Relaxed point defects in BeSe (P63mc)

Each is one defect in a periodic cell, named by the atoms that it adds and removes. Nearby atoms may have rearranged, and its site needn't be the most stable one. Unless it was free, the lattice is the bulk crystal's, which may come from another functional.

One Se vacancy (Be28Se27, charge +2), relaxed in r2SCAN:
55
Lattice="1.8198 -9.4559 0 -7.2791 -6.3039 -6.0039 9.0989 -3.152 -6.0039" pbc="T T T"
Se 1.803 -13.658 -9.772
Se 5.48 -13.671 -9.78
Se 0.014 -10.511 -9.779
Se 3.625 -10.515 -9.78
Be -0.009 -14.703 -8.965
Be -1.829 -11.58 -9.004
Be 5.487 -11.557 -9.004
Be 1.81 -11.544 -8.965
Be 3.643 -14.215 -8.844
Be -0.431 -8.647 -8.844
Be 4.07 -8.649 -8.843
Se -3.616 -14.723 -6.774
Se 0.002 -14.706 -6.752
Se -1.82 -11.562 -6.763
Se 1.815 -11.555 -6.753
Se 5.465 -11.558 -6.766
Se 9.079 -11.57 -6.774
Se -3.643 -8.403 -6.763
Se -0.016 -8.414 -6.755
Se 3.656 -8.416 -6.755
Se 7.285 -8.402 -6.76
Se 5.462 -5.255 -6.751
Se 1.822 -5.235 -6.758
Be 1.82 -7.355 -6.056
Be -1.81 -13.65 -6.023
Be 1.803 -13.647 -5.986
Be -3.623 -10.502 -6.028
Be -0.005 -10.528 -5.985
Be 3.64 -10.532 -5.991
Be 7.273 -10.493 -6.027
Be -5.468 -7.37 -6.03
Be 9.09 -7.351 -6.023
Be -1.841 -7.339 -5.992
Be 5.482 -7.344 -5.99
Be 3.664 -4.193 -5.991
Be 7.286 -4.216 -6.026
Se -0.009 -10.514 -3.757
Se 3.636 -10.517 -3.765
Se 7.276 -10.482 -3.777
Se 5.47 -7.359 -3.762
Se -1.823 -7.342 -3.762
Se 1.826 -7.35 -3.791
Se -3.637 -4.185 -3.774
Se 0.001 -4.191 -3.761
Se 3.655 -4.196 -3.763
Be -1.803 -11.556 -2.962
Be 1.819 -11.553 -3.001
Be -0.011 -8.415 -3.041
Be 3.659 -8.422 -3.042
Be -1.786 -5.246 -2.999
Be 1.827 -5.229 -3.04
Be 3.618 -2.103 -3
Se 1.824 -5.23 -0.766
Se -0.001 -2.105 -0.756
Be 1.822 -7.356 -0.604

One Se vacancy (Be28Se27, charge -2), loosely relaxed in r2SCAN:
55
Lattice="1.8198 -9.4559 0 -7.2791 -6.3039 -6.0039 9.0989 -3.152 -6.0039" pbc="T T T"
Be 3.89 -16.829 -9.99
Se 0.061 -16.783 -9.752
Se 1.821 -13.709 -9.759
Se 3.658 -10.547 -9.782
Se 5.377 -13.857 -9.729
Se 0.113 -10.369 -9.745
Be 1.891 -11.555 -9.052
Be -0.004 -14.689 -9.01
Be 5.38 -11.654 -9.048
Be -1.711 -11.488 -9.007
Be 0.211 -7.942 -8.859
Be 3.401 -14.992 -8.829
Se -3.52 -14.79 -6.827
Se 0.047 -14.732 -6.752
Se -1.779 -11.57 -6.765
Se 1.862 -11.563 -6.77
Se 5.485 -11.571 -6.775
Se 9.151 -11.581 -6.773
Se -3.589 -8.468 -6.756
Se 3.639 -8.402 -6.772
Se 7.286 -8.43 -6.766
Se 5.497 -5.264 -6.761
Se 0.051 -8.381 -6.697
Se 1.839 -5.265 -6.663
Be -5.298 -13.784 -6.01
Be -1.764 -13.68 -5.961
Be 1.845 -13.653 -5.974
Be -3.63 -10.576 -5.966
Be 0.039 -10.519 -6.012
Be 7.334 -10.531 -6.019
Be 3.672 -10.449 -6.015
Be -5.407 -7.415 -5.956
Be -1.796 -7.378 -5.974
Be 5.419 -7.388 -6.015
Be 9.134 -7.414 -6.011
Be 3.685 -4.2 -6.003
Be 7.321 -4.203 -5.975
Be 1.913 -7.391 -5.918
Se 0.019 -10.515 -3.765
Se 3.68 -10.539 -3.754
Se 5.499 -7.306 -3.761
Se -3.662 -4.234 -3.779
Se 3.697 -4.205 -3.751
Se -1.837 -7.408 -3.749
Se 1.852 -7.37 -3.7
Se 0.014 -4.232 -3.744
Be -1.808 -11.648 -3.038
Be 1.835 -11.582 -2.993
Be 0.007 -8.422 -2.987
Be 3.712 -8.429 -3.004
Be -1.885 -5.26 -3.022
Be 1.853 -5.258 -2.979
Be 3.698 -2.118 -2.987
Se 1.859 -5.308 -0.767
Se 0.035 -2.138 -0.754

One Se vacancy (Be28Se27, charge -1, atomic moments summing to 0.5 μB), loosely relaxed in r2SCAN:
55
Lattice="1.8198 -9.4559 0 -7.2791 -6.3039 -6.0039 9.0989 -3.152 -6.0039" pbc="T T T"
Se 0.11 -16.813 -9.752
Se 1.862 -13.732 -9.757
Se 0.066 -10.428 -9.75
Se 3.56 -10.394 -9.797
Se 5.374 -13.708 -9.741
Be 2.935 -7.993 -9.616
Be 3.601 -15.022 -8.981
Be 0.018 -14.711 -9.013
Be 1.854 -11.576 -9.035
Be -1.777 -11.508 -9.01
Be 5.377 -11.525 -9.014
Be 0.316 -8.19 -9.01
Se -3.569 -14.75 -6.828
Se 0.016 -14.713 -6.756
Se 1.846 -11.57 -6.768
Se 5.468 -11.551 -6.764
Se -1.798 -11.545 -6.769
Se -3.613 -8.43 -6.755
Se 0.048 -8.389 -6.752
Se 3.615 -8.388 -6.786
Se 7.262 -8.414 -6.768
Se 5.477 -5.242 -6.761
Se 9.159 -11.557 -6.712
Se 1.831 -5.282 -6.735
Be 1.838 -13.67 -6
Be 5.464 -13.661 -6.012
Be -1.804 -13.65 -6.01
Be -3.637 -10.531 -5.98
Be 0.029 -10.498 -6.016
Be 3.651 -10.455 -6.018
Be 7.31 -10.514 -5.998
Be -5.443 -7.376 -6.011
Be -1.793 -7.365 -6.002
Be 5.413 -7.366 -6.021
Be 9.114 -7.405 -5.999
Be 7.308 -4.207 -5.987
Be -5.313 -13.777 -5.857
Be 1.867 -7.375 -5.947
Se -0.002 -10.501 -3.757
Se 3.674 -10.52 -3.763
Se -1.843 -7.369 -3.751
Se 5.495 -7.322 -3.769
Se -3.812 -4.175 -3.792
Se 3.64 -4.206 -3.752
Se 1.826 -7.358 -3.72
Se -0.037 -4.222 -3.748
Be -1.849 -11.55 -3.022
Be 1.829 -11.568 -3.002
Be 0.008 -8.402 -2.962
Be 3.679 -8.408 -3.033
Be 1.812 -5.273 -2.954
Be -1.934 -5.249 -3.01
Be 3.699 -2.107 -2.998
Se 0.019 -2.139 -0.761
Se 1.847 -5.331 -0.7

One Se vacancy (Be28Se27, charge -3, atomic moments summing to 0.6 μB), loosely relaxed in r2SCAN:
55
Lattice="1.8198 -9.4559 0 -7.2791 -6.3039 -6.0039 9.0989 -3.152 -6.0039" pbc="T T T"
Be 3.61 -16.806 -9.922
Se 1.857 -13.709 -9.755
Se 3.646 -10.526 -9.784
Se 5.459 -13.707 -9.741
Se 0.044 -10.481 -9.739
Be 1.888 -11.574 -9.06
Be 0.048 -14.733 -9.016
Be -1.744 -11.558 -9.006
Be 5.412 -11.588 -9.044
Be 3.585 -14.948 -8.947
Be 0.175 -8.229 -8.93
Se -3.562 -14.753 -6.796
Se 0.05 -14.728 -6.763
Se -1.778 -11.576 -6.759
Se 1.855 -11.577 -6.765
Se 5.487 -11.566 -6.755
Se 9.144 -11.576 -6.781
Se 7.3 -8.418 -6.763
Se 5.499 -5.267 -6.758
Se -3.595 -8.442 -6.748
Se 0.034 -8.42 -6.699
Se 3.652 -8.404 -6.746
Se 1.856 -5.265 -6.707
Be 1.868 -13.669 -5.988
Be -3.622 -10.554 -5.967
Be 0.036 -10.523 -5.991
Be 3.667 -10.453 -6.013
Be 7.334 -10.531 -6.01
Be -5.424 -7.387 -5.954
Be -1.78 -7.377 -5.98
Be 1.895 -7.388 -5.964
Be 5.43 -7.392 -6
Be 9.144 -7.405 -5.992
Be 3.677 -4.21 -6.004
Be 7.31 -4.198 -5.971
Be -5.349 -13.73 -5.944
Be -1.769 -13.678 -5.95
Se 3.677 -10.539 -3.754
Se -1.815 -7.363 -3.753
Se -3.615 -4.201 -3.77
Se 3.689 -4.211 -3.753
Se 0.033 -10.514 -3.749
Se 7.327 -10.526 -3.75
Se 1.853 -7.365 -3.72
Se 5.501 -7.363 -3.747
Se 0.036 -4.21 -3.747
Be -1.801 -11.612 -3.037
Be 1.848 -11.568 -2.985
Be 0.005 -8.415 -2.991
Be 3.697 -8.436 -2.988
Be -1.849 -5.227 -3.028
Be 1.861 -5.25 -2.985
Be 3.693 -2.112 -2.985
Se 1.859 -5.286 -0.776
Se 0.027 -2.134 -0.748

One Be vacancy (Be27Se28, charge -2), loosely relaxed in r2SCAN:
55
Lattice="1.8198 -9.4559 0 -7.2791 -6.3039 -6.0039 9.0989 -3.152 -6.0039" pbc="T T T"
Se 1.834 -13.658 -9.774
Se 5.455 -13.663 -9.771
Se -0.005 -10.501 -9.771
Se 3.638 -10.504 -9.773
Se 3.641 -16.81 -9.741
Be 3.646 -14.776 -9.003
Be 0.02 -14.712 -9.021
Be -1.805 -11.562 -9.004
Be 1.819 -11.56 -9.03
Be 5.447 -11.565 -9.012
Be 0.064 -8.376 -9.001
Be 3.581 -8.381 -9.002
Se -3.614 -14.72 -6.775
Se 0.03 -14.713 -6.769
Se -1.825 -11.571 -6.763
Se 1.814 -11.562 -6.769
Se 5.439 -11.562 -6.764
Se 9.066 -11.565 -6.775
Se -3.618 -8.409 -6.764
Se 7.285 -8.409 -6.767
Se 5.45 -5.274 -6.766
Se -0.001 -8.415 -6.743
Se 3.639 -8.419 -6.741
Se 1.822 -5.257 -6.742
Be -5.439 -7.302 -6.05
Be -1.85 -13.712 -6.044
Be 1.828 -13.663 -5.998
Be -3.695 -10.522 -6.043
Be -0.017 -10.519 -6.006
Be 3.634 -10.517 -5.998
Be 7.313 -10.547 -6.038
Be -1.818 -7.357 -6.005
Be 1.82 -7.363 -5.968
Be 5.466 -7.37 -6.011
Be 9.16 -7.352 -6.049
Be 3.641 -4.209 -6.007
Be 7.261 -4.143 -6.045
Se -0.008 -10.514 -3.768
Se 3.641 -10.516 -3.762
Se 7.288 -10.511 -3.763
Se -1.829 -7.353 -3.763
Se 5.47 -7.359 -3.771
Se -3.652 -4.213 -3.769
Se -0.003 -4.199 -3.76
Se 3.652 -4.202 -3.767
Se 1.82 -7.358 -3.742
Be -1.827 -11.57 -3.011
Be 1.816 -11.557 -2.99
Be -1.832 -5.249 -3.001
Be 3.657 -2.102 -2.997
Be -0.02 -8.417 -2.94
Be 3.664 -8.417 -2.94
Be 1.827 -5.235 -2.94
Se 1.819 -5.232 -0.772
Se -0.011 -2.08 -0.76

One interstitial Se atom (Be28Se29, charge -2), loosely relaxed in r2SCAN:
57
Lattice="1.8198 -9.4559 0 -7.2791 -6.3039 -6.0039 9.0989 -3.152 -6.0039" pbc="T T T"
Se 3.485 -16.102 -9.882
Se 4.286 -10.752 -9.866
Se 5.632 -13.655 -9.793
Se 1.696 -13.374 -9.774
Se -0.625 -10.71 -9.828
Se 1.843 -9.428 -9.643
Be 0.255 -8.142 -9.064
Be 0.018 -14.68 -9.042
Be 3.601 -14.235 -9.043
Be 5.904 -11.664 -9.018
Be 1.29 -11.357 -9.026
Be 3.777 -8.819 -9.029
Se -3.554 -8.433 -6.852
Se 0 -14.723 -6.784
Se 3.605 -14.647 -6.794
Se -1.858 -11.619 -6.773
Se 1.768 -11.559 -6.785
Se 5.531 -11.581 -6.766
Se 3.671 -8.458 -6.797
Se 0.026 -8.379 -6.806
Se 7.288 -8.416 -6.762
Se 5.402 -5.328 -6.819
Se -3.67 -14.727 -6.733
Se 9.127 -11.577 -6.742
Be 3.635 -10.543 -6.059
Be 1.848 -7.361 -6.083
Be -1.843 -13.709 -6.005
Be 5.435 -13.677 -6.026
Be 1.784 -13.634 -6.015
Be -3.614 -10.505 -6.029
Be -0.009 -10.497 -6.041
Be 7.322 -10.517 -5.985
Be -5.327 -7.392 -5.952
Be -1.757 -7.366 -6.024
Be 5.44 -7.411 -6.011
Be 9.078 -7.284 -5.998
Be -5.498 -13.532 -5.948
Be 7.181 -4.261 -5.946
Se 3.629 -10.584 -3.78
Se 0.012 -10.534 -3.77
Se 7.322 -10.486 -3.771
Se 5.373 -7.513 -3.772
Se 1.895 -7.373 -3.794
Se -1.549 -7.337 -3.776
Se -3.661 -4.296 -3.782
Se -0.069 -4.198 -3.776
Se 3.464 -4.237 -3.802
Be 3.692 -2.134 -3.059
Be -1.803 -11.681 -3.035
Be 1.813 -11.581 -2.983
Be 3.625 -8.514 -2.977
Be 0.141 -8.433 -2.984
Be 5.111 -5.477 -3.011
Be -1.828 -5.273 -3.006
Be 1.717 -5.25 -3.036
Se 1.796 -5.171 -0.823
Se 0.002 -2.06 -0.741

One interstitial Se atom (Be28Se29, charge -1, atomic moments summing to 0.7 μB), loosely relaxed in r2SCAN:
57
Lattice="1.8198 -9.4559 0 -7.2791 -6.3039 -6.0039 9.0989 -3.152 -6.0039" pbc="T T T"
Se 4.523 -10.316 -10.077
Se 3.63 -16.39 -9.782
Se 5.523 -13.601 -9.786
Se 1.734 -13.546 -9.777
Se -0.531 -10.651 -9.766
Se 2.054 -9.802 -9.702
Be 0.176 -8.454 -9.085
Be 3.588 -8.332 -9.063
Be 0 -14.736 -9.019
Be 3.615 -14.422 -9.004
Be 5.764 -11.609 -8.983
Be 1.317 -11.592 -8.926
Se -3.563 -8.452 -6.891
Se -3.667 -14.699 -6.788
Se -0.024 -14.739 -6.765
Se -1.88 -11.595 -6.754
Se 5.48 -11.567 -6.771
Se 0.033 -8.429 -6.822
Se 3.635 -8.413 -6.813
Se 7.263 -8.412 -6.774
Se 5.414 -5.276 -6.795
Se 1.779 -5.219 -6.774
Se 1.747 -11.604 -6.737
Se 9.124 -11.573 -6.72
Be 3.609 -10.518 -6.081
Be -5.348 -7.369 -6.081
Be 1.824 -7.361 -6.057
Be -1.846 -13.679 -5.986
Be 1.77 -13.678 -5.983
Be 5.424 -13.672 -6.023
Be -5.465 -13.592 -5.963
Be -3.658 -10.498 -6.025
Be -0.03 -10.508 -6.011
Be 7.295 -10.508 -6.001
Be -1.774 -7.392 -6.029
Be 5.431 -7.378 -6.027
Be 9.062 -7.317 -6.017
Be 7.216 -4.24 -5.949
Se 0.031 -10.484 -3.758
Se 3.627 -10.545 -3.81
Se 7.328 -10.518 -3.783
Se 5.413 -7.452 -3.779
Se -1.571 -7.359 -3.757
Se 1.882 -7.354 -3.793
Se -0.056 -4.202 -3.756
Se 3.472 -4.227 -3.798
Se -3.61 -4.11 -3.762
Be 3.676 -2.127 -3.092
Be 1.819 -11.575 -2.994
Be -1.792 -11.525 -3.021
Be 3.635 -8.463 -3.02
Be 0.151 -8.418 -2.963
Be 5.122 -5.417 -2.966
Be -1.841 -5.255 -3.012
Be 1.723 -5.261 -3.013
Se 1.779 -5.215 -0.784
Se 0 -2.08 -0.748

Be in place of one Se atom (Be29Se27, charge +4), loosely relaxed in r2SCAN:
56
Lattice="1.8198 -9.4559 0 -7.2791 -6.3039 -6.0039 9.0989 -3.152 -6.0039" pbc="T T T"
Se 1.822 -13.668 -9.831
Se 5.521 -13.674 -9.83
Se 0.039 -10.55 -9.832
Se 3.655 -10.535 -9.821
Be -0.007 -14.704 -9.105
Be -1.798 -11.6 -9.058
Be 3.679 -14.208 -8.964
Be 5.506 -11.572 -9.044
Be 1.844 -11.549 -9.026
Be -0.418 -8.686 -8.969
Be 4.077 -8.668 -8.897
Be -0.021 -6.3 -7.141
Se -3.608 -14.752 -6.808
Se 0.006 -14.702 -6.81
Se -1.798 -11.569 -6.809
Se 5.49 -11.568 -6.805
Se 9.106 -11.59 -6.821
Se 1.849 -11.542 -6.806
Se 3.72 -8.451 -6.796
Se -3.643 -8.43 -6.812
Se 0.019 -8.411 -6.836
Se 7.318 -8.411 -6.817
Se 1.835 -5.276 -6.836
Se 5.495 -5.282 -6.797
Be -3.619 -10.518 -6.066
Be 7.317 -10.495 -6.101
Be -5.462 -7.395 -6.057
Be 9.118 -7.364 -6.095
Be 7.324 -4.232 -6.081
Be -1.978 -13.578 -5.976
Be 1.832 -13.554 -5.959
Be 5.706 -13.556 -5.95
Be 3.685 -10.546 -6.002
Be -1.93 -7.405 -5.966
Be 1.969 -7.445 -6.019
Be 5.531 -7.364 -6.03
Be 0.016 -10.733 -5.931
Se 0.024 -10.531 -3.776
Se 3.664 -10.524 -3.798
Se 7.296 -10.496 -3.841
Se -1.8 -7.357 -3.793
Se 1.855 -7.37 -3.823
Se 5.481 -7.367 -3.807
Se -3.621 -4.191 -3.797
Se 0.032 -4.207 -3.786
Se 3.688 -4.204 -3.791
Be 0.016 -8.425 -3.076
Be 3.689 -8.441 -3.072
Be 1.858 -5.249 -3.078
Be -1.783 -11.559 -2.998
Be 1.863 -11.563 -3.027
Be -1.763 -5.259 -3.041
Be 3.633 -2.108 -3.041
Se 1.847 -5.248 -0.815
Se 0.023 -2.121 -0.802
Be 1.835 -7.368 -0.618

Be in place of one Se atom (Be29Se27, charge -2), loosely relaxed in r2SCAN:
56
Lattice="1.8198 -9.4559 0 -7.2791 -6.3039 -6.0039 9.0989 -3.152 -6.0039" pbc="T T T"
Be 4.32 -16.409 -9.995
Se 5.331 -13.834 -9.779
Se 1.747 -13.667 -9.769
Se 3.622 -10.585 -9.765
Se 0.014 -10.45 -9.782
Be -0.065 -14.733 -9.058
Be 1.743 -11.579 -9.067
Be 5.4 -11.661 -9.03
Be -1.772 -11.51 -9.04
Be 3.355 -14.945 -8.901
Be 3.375 -8.511 -8.918
Be 1.202 -7.745 -8.902
Se -3.649 -14.74 -6.814
Se -0.029 -14.711 -6.775
Se -1.822 -11.552 -6.771
Se 1.802 -11.569 -6.781
Se 5.445 -11.58 -6.784
Se -3.626 -8.423 -6.772
Se 7.259 -8.423 -6.783
Se 0.101 -8.348 -6.84
Se 5.439 -5.269 -6.774
Se 9.1 -11.551 -6.737
Se 3.652 -8.448 -6.676
Se 1.783 -5.228 -6.674
Be 0.013 -10.459 -6.057
Be -1.776 -7.367 -6.062
Be -1.866 -13.683 -6.019
Be 1.775 -13.652 -5.987
Be -3.682 -10.544 -6.029
Be 3.627 -10.541 -5.985
Be 7.256 -10.514 -5.965
Be -5.456 -7.361 -6.007
Be 5.455 -7.375 -5.993
Be 9.09 -7.376 -6.008
Be 3.622 -4.202 -5.997
Be 7.266 -4.207 -5.964
Be -5.447 -13.658 -5.901
Be 1.837 -7.346 -5.932
Se -0.055 -10.517 -3.783
Se 3.595 -10.54 -3.755
Se 7.256 -10.48 -3.781
Se -1.858 -7.416 -3.786
Se 5.419 -7.322 -3.765
Se -3.78 -4.261 -3.76
Se -0.086 -4.215 -3.757
Se 3.629 -4.19 -3.765
Se 1.787 -7.359 -3.717
Be -1.883 -11.609 -3.022
Be 1.769 -11.57 -2.998
Be -0.03 -8.422 -2.962
Be 3.63 -8.426 -3.016
Be -1.91 -5.301 -3.012
Be 1.79 -5.229 -3.018
Be 3.668 -2.071 -3.034
Se 1.789 -5.252 -0.817
Se -0.017 -2.112 -0.765

Be in place of one Se atom (Be29Se27, charge -4), loosely relaxed in r2SCAN:
56
Lattice="1.8198 -9.4559 0 -7.2791 -6.3039 -6.0039 9.0989 -3.152 -6.0039" pbc="T T T"
Be 3.654 -16.801 -11.706
Be 3.632 -16.823 -9.765
Se 5.464 -13.654 -9.765
Se 1.835 -13.627 -9.762
Se -0.042 -10.471 -9.762
Se 3.664 -10.496 -9.757
Be 3.619 -15.01 -9.112
Be 1.8 -11.515 -9.082
Be 3.371 -8.279 -9.081
Be 0.254 -8.24 -9.054
Be 0.053 -14.719 -9.041
Be -1.789 -11.566 -9.031
Be 5.464 -11.58 -9.043
Se -3.634 -14.713 -6.788
Se 0.023 -14.703 -6.773
Se -1.819 -11.571 -6.769
Se 5.458 -11.554 -6.772
Se 9.101 -11.558 -6.787
Se 1.813 -11.539 -6.791
Se -3.643 -8.404 -6.766
Se 3.654 -8.417 -6.752
Se 7.295 -8.402 -6.762
Se 5.456 -5.265 -6.771
Se 1.826 -5.242 -6.764
Se -0.014 -8.417 -6.737
Be -1.83 -13.689 -5.988
Be 5.439 -13.661 -6.016
Be 1.861 -13.643 -6.019
Be -3.658 -10.525 -5.985
Be -0.011 -10.495 -6.001
Be 3.644 -10.484 -6.007
Be 7.301 -10.524 -5.99
Be -1.802 -7.365 -6.006
Be 1.824 -7.354 -6.048
Be 5.446 -7.383 -5.999
Be 9.132 -7.36 -5.977
Be -5.457 -7.32 -5.973
Be 7.261 -4.168 -5.98
Se -0.017 -10.525 -3.751
Se 3.615 -10.525 -3.756
Se 7.258 -10.504 -3.765
Se 1.823 -7.35 -3.763
Se 5.459 -7.367 -3.76
Se -1.811 -7.332 -3.768
Se -3.622 -4.237 -3.761
Se 0.018 -4.192 -3.769
Se 3.648 -4.199 -3.769
Be -1.867 -11.598 -3.037
Be 1.803 -11.562 -2.99
Be -0.023 -8.417 -2.987
Be 3.659 -8.428 -2.985
Be -1.815 -5.234 -3.018
Be 1.832 -5.232 -2.993
Be 3.654 -2.074 -3.018
Se 1.823 -5.253 -0.782
Se -0.009 -2.091 -0.757

Be in place of one Se atom (Be29Se27, charge +3, atomic moments summing to 0.4 μB), relaxed in r2SCAN:
56
Lattice="1.8198 -9.4559 0 -7.2791 -6.3039 -6.0039 9.0989 -3.152 -6.0039" pbc="T T T"
Se 1.799 -13.669 -9.812
Se 5.466 -13.662 -9.809
Se 0.02 -10.51 -9.808
Se 3.61 -10.512 -9.813
Be -0.018 -14.699 -9.024
Be 3.635 -14.391 -8.987
Be -1.832 -11.56 -9.039
Be 1.815 -11.563 -9.02
Be 5.461 -11.546 -9.037
Be -0.267 -8.556 -8.987
Be 3.893 -8.554 -8.991
Be 1.811 -7.36 -7.871
Se -3.623 -14.717 -6.777
Se -0.036 -14.696 -6.799
Se 1.82 -11.594 -6.797
Se 5.443 -11.554 -6.801
Se 9.061 -11.559 -6.776
Se -1.82 -11.534 -6.803
Se -3.633 -8.398 -6.804
Se 0.032 -8.386 -6.791
Se 3.599 -8.389 -6.792
Se 7.251 -8.398 -6.802
Se 1.817 -5.297 -6.797
Se 5.478 -5.231 -6.8
Be -3.625 -10.488 -6.051
Be -5.468 -7.373 -6.059
Be 9.067 -7.345 -6.059
Be 7.308 -4.205 -6.05
Be 1.729 -13.668 -6.009
Be -1.834 -13.62 -6.043
Be 5.541 -13.634 -6.017
Be 0.019 -10.589 -6.016
Be 3.611 -10.592 -6.009
Be 7.254 -10.481 -6.043
Be -1.891 -7.288 -6.016
Be 5.509 -7.281 -6.019
Be 1.817 -7.36 -5.759
Se -0.002 -10.5 -3.8
Se 3.637 -10.498 -3.797
Se 7.28 -10.482 -3.8
Se -1.833 -7.346 -3.798
Se 5.458 -7.345 -3.8
Se -3.661 -4.168 -3.801
Se -0.014 -4.201 -3.796
Se 3.642 -4.196 -3.802
Se 1.813 -7.345 -3.665
Be 1.82 -11.55 -3.039
Be -1.807 -11.538 -3.021
Be -0.055 -8.427 -3.021
Be 3.684 -8.424 -3.022
Be -1.818 -5.251 -3.033
Be 1.816 -5.187 -3.022
Be 3.624 -2.102 -3.039
Se 1.814 -5.214 -0.773
Se 0 -2.103 -0.802
Be 1.811 -7.344 -0.564

Be in place of one Se atom (Be29Se27, charge -1, atomic moments summing to 0.5 μB), loosely relaxed in r2SCAN:
56
Lattice="1.8198 -9.4559 0 -7.2791 -6.3039 -6.0039 9.0989 -3.152 -6.0039" pbc="T T T"
Be 4.095 -16.691 -9.906
Se 1.798 -13.709 -9.792
Se 5.449 -13.637 -9.779
Se 3.642 -10.61 -9.766
Se 0.068 -10.481 -9.774
Be 3.626 -14.742 -9.086
Be -0.021 -14.751 -9.038
Be 1.818 -11.643 -9.04
Be 5.472 -11.573 -9.008
Be -1.804 -11.503 -9.014
Be 0.858 -8.516 -8.947
Be 3.278 -8.669 -8.797
Se -3.688 -14.687 -6.777
Se -0.037 -14.697 -6.769
Se 1.814 -11.574 -6.772
Se 5.459 -11.56 -6.762
Se -1.829 -11.543 -6.771
Se 9.088 -11.522 -6.755
Se -3.632 -8.384 -6.781
Se 0.075 -8.4 -6.782
Se 7.244 -8.393 -6.788
Se 1.806 -5.256 -6.786
Se 5.453 -5.247 -6.766
Se 3.647 -8.445 -6.65
Be -1.8 -7.347 -6.054
Be -1.89 -13.66 -6
Be 1.799 -13.67 -6.02
Be 5.441 -13.661 -6.018
Be -5.513 -13.558 -5.952
Be -3.655 -10.483 -6.02
Be 0.005 -10.497 -6.014
Be 3.638 -10.543 -5.966
Be 7.262 -10.491 -5.966
Be -5.464 -7.33 -6.014
Be 1.831 -7.342 -5.963
Be 5.461 -7.345 -5.981
Be 9.078 -7.348 -6.03
Be 7.285 -4.167 -6.008
Se -0.035 -10.503 -3.765
Se 7.343 -10.509 -3.767
Se -1.836 -7.341 -3.79
Se -0.086 -4.189 -3.778
Se 3.622 -4.18 -3.775
Se 3.629 -10.515 -3.743
Se 1.797 -7.332 -3.74
Se 5.454 -7.318 -3.744
Se -3.926 -4.229 -3.746
Be -1.875 -11.575 -3.016
Be 1.796 -11.548 -3.004
Be -0.025 -8.386 -2.982
Be 3.628 -8.395 -3.002
Be -1.945 -5.247 -3.021
Be 1.781 -5.213 -3.017
Be 3.699 -2.062 -3.032
Se 1.801 -5.198 -0.806
Se -0.012 -2.086 -0.766

Be in place of one Se atom (Be29Se27, charge -3, atomic moments summing to 0.5 μB), loosely relaxed in r2SCAN:
56
Lattice="1.8198 -9.4559 0 -7.2791 -6.3039 -6.0039 9.0989 -3.152 -6.0039" pbc="T T T"
Be 4.218 -16.497 -10.047
Se 1.776 -13.671 -9.762
Se 3.631 -10.562 -9.763
Se -0.014 -10.495 -9.782
Se 5.377 -13.716 -9.749
Be -0.04 -14.735 -9.059
Be 1.756 -11.575 -9.08
Be 5.443 -11.606 -9.038
Be -1.782 -11.538 -9.037
Be 3.44 -14.981 -8.947
Be 3.334 -8.464 -8.947
Be 1.129 -7.78 -8.928
Se -3.65 -14.741 -6.814
Se -0.031 -14.71 -6.776
Se -1.834 -11.56 -6.762
Se 1.798 -11.567 -6.784
Se 5.44 -11.569 -6.775
Se 9.068 -11.572 -6.759
Se -3.635 -8.42 -6.762
Se 0.073 -8.362 -6.806
Se 7.266 -8.416 -6.775
Se 5.433 -5.277 -6.78
Se 3.641 -8.435 -6.69
Se 1.79 -5.235 -6.693
Be -1.879 -13.681 -5.978
Be 1.787 -13.655 -5.999
Be 5.44 -13.659 -6.003
Be -3.688 -10.552 -5.982
Be 0 -10.468 -6.046
Be 3.622 -10.525 -5.996
Be 7.249 -10.512 -5.961
Be -5.462 -7.354 -5.997
Be -1.78 -7.362 -6.043
Be 5.449 -7.377 -5.995
Be 9.095 -7.383 -5.995
Be 7.251 -4.217 -5.963
Be -5.478 -13.684 -5.917
Be 1.826 -7.348 -5.938
Se -0.047 -10.523 -3.777
Se 3.592 -10.541 -3.763
Se 7.236 -10.486 -3.777
Se -1.827 -7.366 -3.778
Se 5.421 -7.343 -3.762
Se -0.033 -4.199 -3.766
Se 3.636 -4.188 -3.765
Se 1.798 -7.358 -3.717
Se -3.716 -4.269 -3.74
Be -1.901 -11.612 -3.039
Be 1.777 -11.567 -2.995
Be -0.035 -8.424 -2.972
Be 3.639 -8.439 -3.008
Be -1.857 -5.261 -3.018
Be 1.805 -5.221 -3.009
Be 3.658 -2.067 -3.023
Se 1.788 -5.259 -0.808
Se -0.021 -2.116 -0.761
